Relaxed structures from a DFT study of Y on Ga's site at the I2 stacking fault on (0001) in GaN (P63mc)

They can include metastable forms and reference structures, such as a clean host or a free molecule. Learned potentials proposed many of the starting structures, and made any amorphous part.

A guest at one site (Ga119N120Y), relaxed in r2SCAN:
240
Lattice="9.551 -5.5143 0 0 11.0286 0 -1.5918 -0.9191 25.9299" pbc="T T T"
Ga 3.184 0.002 -0.001
Ga 1.595 2.755 -0.001
Ga 4.773 2.755 -0.001
N 4.775 -2.762 1.934
N 7.956 -2.755 1.934
N -0.004 -0.003 1.932
N 6.371 -0.003 1.932
N 7.963 2.759 1.934
N -0.004 5.515 1.934
N 3.184 5.518 1.932
N 6.372 5.515 1.934
N 1.593 8.267 1.934
N 3.184 0.003 1.955
N 1.595 2.755 1.955
N 4.773 2.755 1.955
Ga 6.368 -3.677 2.576
Ga 1.583 -0.926 2.569
Ga 4.785 -0.926 2.569
Ga 7.96 -0.92 2.58
Ga -0.009 1.833 2.569
Ga 3.184 1.837 2.615
Ga 6.377 1.833 2.569
Ga 1.591 4.605 2.569
Ga 4.777 4.605 2.569
Ga 7.959 4.594 2.58
Ga 0 7.352 2.576
Ga 3.184 7.353 2.58
N 6.368 -3.677 4.524
N 1.573 -0.936 4.512
N 4.795 -0.936 4.512
N 7.96 -0.92 4.533
N -0.023 1.829 4.512
N 6.391 1.829 4.512
N 1.588 4.619 4.512
N 4.78 4.619 4.512
N 7.959 4.594 4.533
N 0 7.352 4.524
N 3.184 7.352 4.533
N 3.184 1.837 4.603
Ga 3.184 -0.065 5.138
Ga 1.536 2.789 5.138
Ga 4.832 2.789 5.138
Ga 4.78 -2.768 5.174
Ga 7.949 -2.756 5.174
Ga 0.001 0 5.173
Ga 6.367 0 5.173
Ga 7.97 2.759 5.174
Ga -0.007 5.522 5.174
Ga 3.184 5.513 5.173
Ga 6.375 5.522 5.174
Ga 1.588 8.26 5.174
N 4.785 -2.806 7.126
N 7.913 -2.742 7.126
N 3.184 -0.238 7.051
N 0.016 0.008 7.131
N 6.352 0.008 7.131
N 8.006 2.773 7.126
N 1.387 2.875 7.051
N 4.981 2.875 7.051
N -0.037 5.546 7.126
N 3.184 5.496 7.131
N 6.405 5.546 7.126
N 1.583 8.222 7.126
Y 3.184 1.837 7.712
Ga 6.368 -3.677 7.785
Ga 1.577 -0.985 7.769
Ga 4.791 -0.985 7.769
Ga 7.947 -0.913 7.77
Ga -0.064 1.857 7.769
Ga 6.432 1.857 7.769
Ga 1.543 4.64 7.769
Ga 4.825 4.64 7.769
Ga 7.972 4.602 7.77
Ga 3.184 7.338 7.77
Ga 0 7.352 7.785
N 6.368 -3.677 9.738
N 1.595 -0.925 9.729
N 4.773 -0.925 9.729
N 7.956 -0.918 9.726
N -0.003 1.842 9.729
N 6.371 1.842 9.729
N 1.587 4.595 9.729
N 4.781 4.595 9.729
N 7.963 4.597 9.726
N 3.184 7.348 9.726
N 0 7.352 9.738
N 3.184 1.837 9.912
Ga 4.773 -2.763 10.375
Ga 7.956 -2.753 10.375
Ga 0.004 0.001 10.366
Ga 3.184 -0.019 10.419
Ga 6.364 0.001 10.366
Ga 1.576 2.766 10.419
Ga 4.792 2.766 10.419
Ga 7.963 2.761 10.375
Ga -0.006 5.514 10.375
Ga 3.184 5.51 10.366
Ga 6.374 5.514 10.375
Ga 1.595 8.265 10.375
N 4.774 -2.763 12.328
N 7.956 -2.754 12.328
N 0.004 0.001 12.323
N 6.364 0.001 12.323
N 7.963 2.76 12.328
N -0.005 5.514 12.328
N 3.184 5.509 12.323
N 6.373 5.514 12.328
N 1.594 8.266 12.328
N 3.184 -0.02 12.364
N 1.576 2.766 12.364
N 4.792 2.766 12.365
Ga 7.963 -4.593 12.967
Ga 3.184 -1.853 12.986
Ga 6.363 -1.837 12.967
Ga 1.592 0.918 12.979
Ga 4.776 0.918 12.979
Ga 7.956 0.921 12.967
Ga -0.012 3.683 12.986
Ga 3.184 3.676 12.979
Ga 6.38 3.683 12.986
Ga 1.591 6.428 12.967
Ga 4.777 6.428 12.967
Ga 0.005 9.192 12.967
N 7.961 -4.594 14.921
N 3.184 -1.846 14.934
N 6.365 -1.838 14.921
N 1.591 0.918 14.93
N 4.777 0.918 14.931
N 7.958 0.92 14.921
N -0.006 3.679 14.934
N 3.184 3.677 14.931
N 6.374 3.679 14.934
N 1.592 6.43 14.921
N 4.776 6.43 14.921
N 0.002 9.191 14.921
Ga 6.368 -3.677 15.562
Ga 1.593 -0.921 15.568
Ga 4.775 -0.921 15.568
Ga 7.954 -0.917 15.568
Ga 0 1.839 15.568
Ga 3.184 1.837 15.569
Ga 6.368 1.839 15.568
Ga 1.59 4.594 15.568
Ga 4.777 4.594 15.568
Ga 7.965 4.598 15.568
Ga 3.184 7.346 15.568
Ga 0 7.352 15.562
N 6.368 -3.677 17.513
N 1.592 -0.92 17.517
N 4.776 -0.92 17.518
N 7.957 -0.919 17.518
N 0 1.838 17.517
N 3.184 1.837 17.518
N 6.368 1.838 17.518
N 1.591 4.595 17.518
N 4.776 4.595 17.518
N 7.962 4.596 17.517
N 3.184 7.349 17.518
N 0 7.352 17.513
Ga 7.959 -4.595 18.155
Ga 3.184 -1.84 18.154
Ga 6.367 -1.839 18.155
Ga 1.592 0.918 18.155
Ga 4.776 0.918 18.155
Ga 7.96 0.919 18.155
Ga -0.001 3.676 18.154
Ga 3.184 3.676 18.155
Ga 6.369 3.676 18.154
Ga 1.591 6.432 18.155
Ga 4.777 6.432 18.155
Ga 0.001 9.189 18.155
N 7.96 -4.596 20.105
N 3.184 -1.839 20.104
N 6.367 -1.839 20.105
N 1.592 0.918 20.105
N 4.775 0.918 20.105
N 7.96 0.919 20.104
N 0 3.675 20.104
N 3.184 3.675 20.105
N 6.368 3.676 20.105
N 1.592 6.432 20.105
N 4.776 6.433 20.104
N 0.001 9.19 20.105
Ga 6.368 -3.677 20.743
Ga 1.592 -0.919 20.743
Ga 4.775 -0.92 20.743
Ga 7.96 -0.92 20.742
Ga 0 1.837 20.743
Ga 3.183 1.837 20.743
Ga 6.367 1.837 20.742
Ga 1.592 4.594 20.743
Ga 4.775 4.594 20.742
Ga 7.96 4.595 20.743
Ga 0 7.352 20.743
Ga 3.184 7.352 20.742
N 6.369 -3.678 22.692
N 1.592 -0.919 22.694
N 4.775 -0.919 22.693
N 7.96 -0.92 22.692
N 0.001 1.837 22.694
N 3.183 1.837 22.694
N 6.367 1.837 22.692
N 1.592 4.593 22.693
N 4.775 4.594 22.692
N 7.961 4.595 22.693
N 0 7.353 22.692
N 3.184 7.353 22.692
Ga 7.961 -4.595 23.333
Ga 3.183 -1.838 23.333
Ga 6.368 -1.839 23.328
Ga 1.592 0.918 23.334
Ga 4.775 0.919 23.332
Ga 7.959 0.918 23.328
Ga 0 3.674 23.333
Ga 3.184 3.674 23.332
Ga 6.368 3.676 23.328
Ga 1.592 6.433 23.328
Ga 4.776 6.433 23.328
Ga 0.002 9.191 23.333
N 7.961 -4.594 25.284
N 3.181 -1.838 25.283
N 6.367 -1.839 25.276
N 1.592 0.918 25.286
N 4.774 0.92 25.283
N 7.959 0.918 25.277
N 0 3.673 25.283
N 3.184 3.673 25.283
N 6.368 3.676 25.276
N 1.592 6.432 25.276
N 4.776 6.433 25.277
N 0.003 9.191 25.284
Ga 6.366 -3.675 25.916
Ga 4.777 -0.921 25.915
Ga 7.957 -0.919 25.916
Ga 6.369 1.839 25.916
Ga 1.592 4.596 25.915
Ga 4.778 4.595 25.916
Ga 7.958 4.594 25.915
Ga 0.001 7.35 25.916
Ga 3.183 7.35 25.916

A guest at one site (Ga119N120Y), relaxed in r2SCAN:
240
Lattice="9.551 -5.5143 0 0 11.0286 0 -1.5918 -0.9191 25.9299" pbc="T T T"
Ga 7.955 -2.754 0.006
Ga 0.002 0.002 0
Ga 3.183 -0.021 0.049
Ga 6.364 0.002 0
Ga 9.546 0.002 0.006
Ga 1.573 2.768 0.049
Ga 4.793 2.768 0.049
Ga 7.962 2.761 0.006
Ga 3.183 5.511 0
Ga 6.371 5.516 0.006
Ga 1.592 8.267 0.006
Ga 4.774 8.267 0.006
N 4.775 -2.76 1.957
N 7.956 -2.756 1.957
N 0.001 0.001 1.955
N 3.183 -0.018 1.991
N 6.365 0.001 1.955
N 1.575 2.767 1.991
N 4.791 2.767 1.991
N 7.961 2.759 1.957
N -0.003 5.516 1.957
N 3.183 5.512 1.955
N 6.369 5.516 1.957
N 1.591 8.269 1.957
Ga 6.367 -3.676 2.597
Ga 1.586 -0.925 2.609
Ga 4.781 -0.925 2.609
Ga 7.957 -0.918 2.597
Ga -0.009 1.836 2.609
Ga 3.183 1.838 2.589
Ga 6.375 1.836 2.609
Ga 1.589 4.604 2.609
Ga 4.778 4.604 2.609
Ga 7.96 4.596 2.597
Ga 0 7.353 2.597
Ga 3.183 7.351 2.597
N 6.367 -3.676 4.549
N 7.959 -0.919 4.549
N 3.183 1.838 4.547
N 7.958 4.595 4.549
N 0 7.353 4.549
N 3.183 7.353 4.549
N 1.588 -0.921 4.557
N 4.779 -0.921 4.557
N -0.004 1.836 4.557
N 6.371 1.836 4.557
N 1.591 4.6 4.557
N 4.775 4.6 4.557
Ga 4.775 -2.759 5.191
Ga 7.957 -2.756 5.191
Ga -0.003 -0.001 5.194
Ga 3.183 0.001 5.186
Ga 6.369 -0.001 5.194
Ga 1.592 2.757 5.186
Ga 4.774 2.757 5.187
Ga 7.96 2.758 5.191
Ga -0.002 5.516 5.191
Ga 3.183 5.517 5.194
Ga 6.368 5.516 5.191
Ga 1.591 8.27 5.191
N 4.775 -2.758 7.141
N 7.958 -2.756 7.141
N -0.001 0 7.143
N 3.183 0 7.138
N 6.367 0 7.143
N 1.591 2.757 7.138
N 4.775 2.757 7.138
N 7.96 2.758 7.141
N -0.001 5.515 7.141
N 3.183 5.515 7.143
N 6.368 5.515 7.141
N 1.592 8.271 7.141
Ga 6.367 -3.676 7.78
Ga 1.592 -0.919 7.778
Ga 4.774 -0.919 7.778
Ga 7.959 -0.919 7.78
Ga 0 1.839 7.778
Ga 3.183 1.838 7.777
Ga 6.367 1.839 7.778
Ga 1.591 4.595 7.778
Ga 4.776 4.595 7.778
Ga 7.959 4.596 7.781
Ga 0 7.352 7.78
Ga 3.183 7.352 7.78
N 6.367 -3.676 9.729
N 1.592 -0.919 9.729
N 4.774 -0.919 9.728
N 7.958 -0.919 9.73
N 0 1.838 9.729
N 3.183 1.838 9.728
N 6.367 1.839 9.728
N 1.591 4.595 9.728
N 4.776 4.595 9.728
N 7.959 4.596 9.73
N 0 7.352 9.729
N 3.183 7.352 9.73
Ga 4.774 -2.756 10.365
Ga 7.959 -2.757 10.366
Ga 0 0 10.366
Ga 3.183 0.001 10.366
Ga 6.366 0.001 10.365
Ga 1.592 2.757 10.366
Ga 4.775 2.757 10.364
Ga 7.959 2.757 10.365
Ga 0 5.513 10.365
Ga 3.183 5.513 10.365
Ga 6.367 5.515 10.365
Ga 1.591 8.272 10.366
N 4.773 -2.756 12.317
N 7.959 -2.757 12.317
N 0 0.001 12.319
N 3.183 0.001 12.319
N 6.366 0.001 12.317
N 1.592 2.756 12.319
N 4.775 2.757 12.316
N 7.96 2.758 12.317
N -0.001 5.513 12.317
N 3.184 5.513 12.317
N 6.368 5.516 12.317
N 1.591 8.272 12.317
Ga 7.96 -4.594 12.959
Ga 3.182 -1.837 12.958
Ga 6.366 -1.837 12.954
Ga 1.591 0.919 12.961
Ga 4.774 0.92 12.958
Ga 7.959 0.919 12.954
Ga -0.001 3.675 12.959
Ga 3.184 3.675 12.958
Ga 6.367 3.677 12.954
Ga 1.592 6.433 12.954
Ga 4.775 6.434 12.954
Ga 0.001 9.191 12.959
N 7.961 -4.593 14.911
N 3.181 -1.837 14.911
N 6.367 -1.838 14.903
N 1.591 0.919 14.914
N 4.773 0.921 14.911
N 7.959 0.919 14.905
N -0.001 3.674 14.911
N 3.184 3.674 14.911
N 6.367 3.677 14.903
N 1.591 6.433 14.903
N 4.775 6.434 14.905
N 0.002 9.191 14.911
Ga 6.365 -3.674 15.546
Ga 4.776 -0.92 15.545
Ga 7.957 -0.919 15.546
Ga 6.368 1.84 15.546
Ga 1.591 4.597 15.545
Ga 4.777 4.596 15.546
Ga 7.957 4.595 15.546
Ga 0 7.35 15.546
Ga 3.182 7.351 15.546
Ga 1.591 -0.916 15.559
Ga 0.002 1.837 15.559
Ga 3.181 1.837 15.559
N 6.364 -3.673 17.494
N 1.591 -0.915 17.516
N 4.779 -0.921 17.492
N 7.955 -0.918 17.494
N 0.003 1.836 17.516
N 3.18 1.836 17.516
N 6.37 1.841 17.494
N 1.591 4.6 17.492
N 4.779 4.597 17.494
N 7.955 4.593 17.492
N 0 7.348 17.494
N 3.182 7.348 17.494
Ga 7.949 -4.6 18.129
Ga 3.192 -1.844 18.129
Ga 6.368 -1.838 18.14
Ga 4.785 0.915 18.129
Ga 7.959 0.919 18.136
Ga -0.001 3.687 18.129
Ga 3.184 3.687 18.129
Ga 6.366 3.676 18.14
Ga 1.591 6.434 18.14
Ga 4.775 6.434 18.136
Ga -0.009 9.185 18.129
Ga 1.591 0.919 18.175
N 7.935 -4.604 20.073
N 3.202 -1.854 20.073
N 6.367 -1.838 20.093
N 4.798 0.911 20.073
N 7.959 0.919 20.084
N -0.005 3.701 20.073
N 3.187 3.701 20.073
N 6.366 3.676 20.093
N 1.591 6.434 20.093
N 4.775 6.434 20.084
N -0.02 9.175 20.073
N 1.591 0.919 20.163
Ga 6.356 -3.674 20.734
Ga 1.591 -0.983 20.698
Ga 4.775 -0.919 20.733
Ga 7.951 -0.91 20.734
Ga 6.378 1.84 20.734
Ga -0.056 1.87 20.698
Ga 3.239 1.87 20.698
Ga 1.591 4.595 20.733
Ga 4.782 4.604 20.734
Ga 7.959 4.596 20.733
Ga -0.004 7.342 20.734
Ga 3.187 7.342 20.734
N 1.591 -1.155 22.612
N -0.205 1.956 22.612
N 3.388 1.956 22.612
N 6.321 -3.66 22.686
N 4.76 -0.91 22.691
N 7.921 -0.887 22.686
N 6.413 1.855 22.686
N 1.591 4.578 22.691
N 4.812 4.627 22.686
N 7.974 4.604 22.691
N -0.009 7.305 22.686
N 3.192 7.305 22.686
Ga 7.894 -4.576 23.328
Ga 3.199 -1.903 23.328
Ga 6.355 -1.831 23.331
Y 1.591 0.919 23.276
Ga 4.839 0.938 23.328
Ga 7.959 0.919 23.344
Ga -0.049 3.722 23.328
Ga 3.232 3.722 23.328
Ga 6.379 3.683 23.331
Ga 1.591 6.42 23.331
Ga 4.775 6.434 23.344
Ga -0.016 9.126 23.328
N 7.956 -4.592 25.288
N 3.182 -1.842 25.288
N 6.364 -1.836 25.287
N 4.778 0.923 25.288
N 7.959 0.919 25.296
N -0.005 3.677 25.288
N 3.188 3.677 25.288
N 6.369 3.678 25.287
N 1.591 6.431 25.287
N 4.775 6.434 25.296
N 0.001 9.186 25.288
N 1.591 0.919 25.477

A guest at one site (Ga119N120Y), relaxed in r2SCAN:
240
Lattice="9.551 -5.5143 0 0 11.0286 0 -1.5918 -0.9191 25.9299" pbc="T T T"
Ga 6.367 0 0.006
Ga 3.184 5.514 0.006
N 4.778 -2.758 1.949
N 4.773 2.756 1.949
N 0 5.517 1.949
N 7.961 -2.753 1.95
N 3.187 -0.003 1.95
N 6.368 0 1.958
N 1.591 2.762 1.95
N 7.955 2.756 1.95
N 3.184 5.514 1.958
N 6.365 5.511 1.95
N 1.596 8.271 1.95
N 0 0 2.139
Ga 6.37 -3.678 2.592
Ga 1.61 -0.929 2.641
Ga 4.779 -0.922 2.598
Ga 7.96 -0.914 2.598
Ga 3.181 1.837 2.592
Ga 6.363 1.837 2.598
Ga 0 1.859 2.641
Ga 1.591 4.6 2.598
Ga 4.772 4.592 2.598
Ga 7.941 4.585 2.641
Ga 0 7.356 2.592
Ga 3.188 7.351 2.598
N 6.369 -3.677 4.547
N 4.778 -0.92 4.549
N 7.959 -0.916 4.549
N 3.182 1.837 4.547
N 6.365 1.837 4.549
N 1.592 4.598 4.549
N 4.774 4.594 4.549
N 0 7.355 4.547
N 3.186 7.351 4.549
N 1.608 -0.928 4.583
N 0 1.857 4.583
N 7.943 4.586 4.583
Ga 4.777 -2.758 5.189
Ga 7.954 -2.751 5.201
Ga 0 0 5.181
Ga 3.192 0.002 5.201
Ga 6.368 0 5.189
Ga 7.957 2.749 5.201
Ga 1.598 2.764 5.201
Ga 4.774 2.756 5.189
Ga 0 5.516 5.189
Ga 3.184 5.514 5.189
Ga 6.359 5.516 5.201
Ga 1.595 8.264 5.201
N 4.775 -2.757 7.141
N 7.956 -2.755 7.149
N 0 0 7.139
N 3.188 0.002 7.149
N 6.368 0 7.141
N 1.596 2.759 7.149
N 4.776 2.758 7.141
N 7.959 2.753 7.149
N 0 5.514 7.141
N 3.184 5.514 7.141
N 6.364 5.517 7.149
N 1.592 8.267 7.149
Ga 6.365 -3.675 7.786
Ga 1.591 -0.918 7.778
Ga 4.777 -0.92 7.783
Ga 7.959 -0.917 7.783
Ga 0 1.837 7.778
Ga 3.186 1.84 7.786
Ga 6.366 1.837 7.783
Ga 1.592 4.597 7.783
Ga 4.774 4.595 7.783
Ga 7.96 4.596 7.779
Ga 0 7.35 7.786
Ga 3.185 7.351 7.783
N 6.367 -3.676 9.735
N 1.592 -0.919 9.73
N 4.777 -0.92 9.733
N 7.96 -0.918 9.733
N 0 1.838 9.73
N 3.185 1.839 9.735
N 6.367 1.838 9.733
N 1.592 4.597 9.733
N 4.775 4.595 9.733
N 7.959 4.595 9.731
N 0 7.352 9.735
N 3.185 7.352 9.733
Ga 4.776 -2.757 10.371
Ga 7.96 -2.757 10.368
Ga 0 0 10.367
Ga 3.184 0 10.368
Ga 6.368 0 10.37
Ga 1.592 2.757 10.368
Ga 4.776 2.757 10.371
Ga 7.959 2.758 10.369
Ga 0 5.514 10.371
Ga 3.184 5.515 10.37
Ga 6.368 5.514 10.369
Ga 1.592 8.272 10.368
N 4.775 -2.757 12.323
N 7.96 -2.758 12.321
N 0 0 12.32
N 3.184 0 12.321
N 6.368 0 12.322
N 1.592 2.757 12.321
N 4.776 2.758 12.323
N 7.959 2.758 12.321
N 0 5.514 12.323
N 3.184 5.515 12.322
N 6.368 5.514 12.321
N 1.592 8.272 12.321
Ga 7.96 -4.596 12.961
Ga 3.183 -1.837 12.96
Ga 6.368 -1.839 12.96
Ga 1.592 0.919 12.96
Ga 4.776 0.919 12.96
Ga 7.959 0.92 12.961
Ga 0 3.675 12.96
Ga 3.184 3.677 12.96
Ga 6.368 3.677 12.962
Ga 1.591 6.434 12.96
Ga 4.776 6.433 12.961
Ga 0 9.191 12.961
N 7.959 -4.596 14.913
N 3.183 -1.837 14.912
N 6.368 -1.839 14.912
N 1.591 0.919 14.913
N 4.777 0.92 14.912
N 7.959 0.92 14.913
N 0 3.675 14.912
N 3.185 3.677 14.912
N 6.368 3.677 14.914
N 1.591 6.434 14.912
N 4.777 6.433 14.913
N -0.001 9.191 14.913
Ga 6.369 -3.677 15.555
Ga 1.591 -0.92 15.555
Ga 4.776 -0.919 15.551
Ga 7.959 -0.919 15.55
Ga -0.001 1.837 15.555
Ga 3.184 1.838 15.55
Ga 6.367 1.84 15.555
Ga 1.592 4.595 15.551
Ga 4.777 4.594 15.555
Ga 7.959 4.595 15.557
Ga 0 7.354 15.555
Ga 3.184 7.353 15.55
N 6.37 -3.677 17.506
N 1.59 -0.921 17.506
N 4.776 -0.919 17.499
N 7.959 -0.919 17.498
N -0.002 1.837 17.506
N 3.184 1.838 17.498
N 6.367 1.841 17.506
N 1.592 4.595 17.499
N 4.778 4.594 17.506
N 7.959 4.595 17.508
N 0.001 7.355 17.506
N 3.184 7.352 17.498
Ga 3.185 -1.84 18.138
Ga 6.368 -1.836 18.138
Ga 1.593 0.92 18.137
Ga 4.774 0.919 18.138
Ga 7.959 0.918 18.137
Ga -0.001 3.678 18.138
Ga 3.182 3.675 18.138
Ga 1.594 6.433 18.138
Ga 4.774 6.434 18.137
Ga 7.959 -4.598 18.151
Ga 6.37 3.678 18.151
Ga -0.002 9.192 18.151
N 7.959 -4.599 20.107
N 3.187 -1.841 20.086
N 6.368 -1.834 20.086
N 1.596 0.921 20.084
N 4.772 0.918 20.086
N 7.959 0.915 20.084
N -0.001 3.68 20.086
N 3.181 3.673 20.086
N 6.371 3.678 20.107
N 1.596 6.432 20.086
N 4.772 6.436 20.084
N -0.003 9.192 20.107
Ga 6.359 -3.67 20.721
Ga 1.602 -0.914 20.721
Ga 4.776 -0.919 20.728
Ga 7.959 -0.92 20.732
Ga 0.009 1.844 20.721
Ga 3.185 1.839 20.733
Ga 6.367 1.828 20.721
Ga 1.592 4.595 20.728
Ga 4.766 4.6 20.721
Ga 0.001 7.342 20.721
Ga 3.183 7.353 20.732
Ga 7.959 4.595 20.767
N 6.348 -3.66 22.665
N 1.615 -0.91 22.665
N 4.776 -0.919 22.676
N 7.959 -0.92 22.685
N 3.184 1.838 22.685
N 6.363 1.814 22.665
N 0.019 1.854 22.665
N 1.592 4.595 22.676
N 4.752 4.604 22.665
N 0.004 7.328 22.665
N 3.183 7.353 22.685
N 7.959 4.595 22.754
Ga 7.959 -4.531 23.29
Ga 3.195 -1.84 23.326
Ga 6.364 -1.828 23.326
Ga 1.592 0.919 23.325
Ga 4.768 0.911 23.326
Ga 7.959 0.919 23.325
Ga 6.312 3.644 23.29
Ga 0.004 3.687 23.326
Ga 3.173 3.674 23.326
Ga 1.599 6.425 23.326
Ga 4.776 6.433 23.325
Ga 0.055 9.159 23.29
N 7.959 -4.359 25.204
N 6.163 3.558 25.204
N 0.205 9.073 25.204
N 3.23 -1.854 25.278
N 6.359 -1.79 25.278
N 1.577 0.911 25.283
N 4.738 0.887 25.278
N 7.959 0.936 25.283
N 0.009 3.724 25.278
N 3.138 3.66 25.278
N 1.629 6.402 25.278
N 4.791 6.425 25.283
Ga 3.196 -3.683 25.923
Ga 6.352 -3.611 25.92
Ga 1.656 -0.938 25.92
Ga 3.172 1.831 25.923
Ga 6.319 1.792 25.92
Ga 0.016 1.903 25.92
Ga -1.592 4.609 25.923
Ga 4.711 4.576 25.92
Y 7.959 4.595 25.869
Ga 0.049 7.307 25.92
